Relaxed structures: Fm-3m Xe(100) on Pa-3 RuSe2(100)

2 cells of Xe(100) on 1 of RuSe2(100), with [010] along [010]; the film is strained by −2.7% and −2.7% in the plane and +3.6% along its normal. The learned potential PET-MAD placed the film on the substrate, for up to three pairs of terminations. DFT then relaxed up to 6 Å on each side of the interface, with the rest of the substrate held and the rest of the film rigid, and the same atoms of each slab alone.

The interface (Ru16Se32Xe12), relaxed in r2SCAN+rVV10:
60
Lattice="5.9569 0 0 0 5.9569 0 0 0 56" pbc="T T F"
Se 5.226 0.703 7.525
Se 3.707 3.687 7.523
Ru 5.888 2.888 8.345
Ru 3.046 5.866 8.347
Se 2.259 2.216 8.855
Se 0.719 5.192 8.857
Se 5.238 2.257 10.491
Se 3.7 5.235 10.492
Ru 0.002 0.006 11.186
Ru 2.982 2.984 11.185
Se 2.253 0.734 11.903
Se 0.727 3.71 11.902
Se 5.243 0.714 13.457
Se 3.692 3.692 13.457
Ru 2.978 0 14.17
Ru 0 2.978 14.17
Se 2.264 2.264 14.884
Se 0.714 5.243 14.884
Se 5.243 2.264 16.435
Se 3.692 5.243 16.435
Ru 0 0 17.149
Ru 2.978 2.978 17.149
Se 2.264 0.714 17.863
Se 0.714 3.692 17.863
Se 5.243 0.714 19.413
Se 3.692 3.692 19.413
Ru 2.978 0 20.127
Ru 0 2.978 20.127
Se 2.264 2.264 20.841
Se 0.714 5.243 20.841
Se 5.243 2.264 22.392
Se 3.692 5.243 22.392
Ru 0 0 23.106
Ru 2.978 2.978 23.106
Se 2.264 0.714 23.82
Se 0.714 3.692 23.82
Se 5.24 0.717 25.364
Se 3.696 3.697 25.364
Ru 2.98 0.002 26.086
Ru 5.955 2.98 26.085
Se 2.26 2.259 26.798
Se 0.719 5.237 26.799
Se 5.232 2.221 28.37
Se 3.703 5.2 28.37
Ru 2.927 2.902 28.963
Ru 0.052 5.881 28.964
Se 2.282 0.702 29.725
Se 0.697 3.68 29.724
Xe 5.686 0.552 32.15
Xe 3.243 3.503 32.156
Xe 2.978 0.574 35.381
Xe 5.947 3.532 35.371
Xe 5.953 0.581 38.523
Xe 2.974 3.559 38.523
Xe 2.974 0.581 41.695
Xe 5.953 3.559 41.695
Xe 5.951 0.565 44.92
Xe 2.973 3.543 44.92
Xe 2.966 0.577 48.189
Xe 5.945 3.555 48.189

The strained slab of Fm-3m Xe(100) alone (Xe12), relaxed in r2SCAN+rVV10:
12
Lattice="5.9569 0 0 0 5.9569 0 0 0 30.24" pbc="T T F"
Xe 5.943 0.564 7.049
Xe 2.966 3.542 7.05
Xe 2.965 0.567 10.296
Xe 5.944 3.545 10.294
Xe 5.951 0.568 13.525
Xe 2.972 3.547 13.525
Xe 2.972 0.568 16.697
Xe 5.951 3.547 16.697
Xe 5.949 0.552 19.922
Xe 2.971 3.531 19.922
Xe 2.965 0.564 23.191
Xe 5.943 3.543 23.191
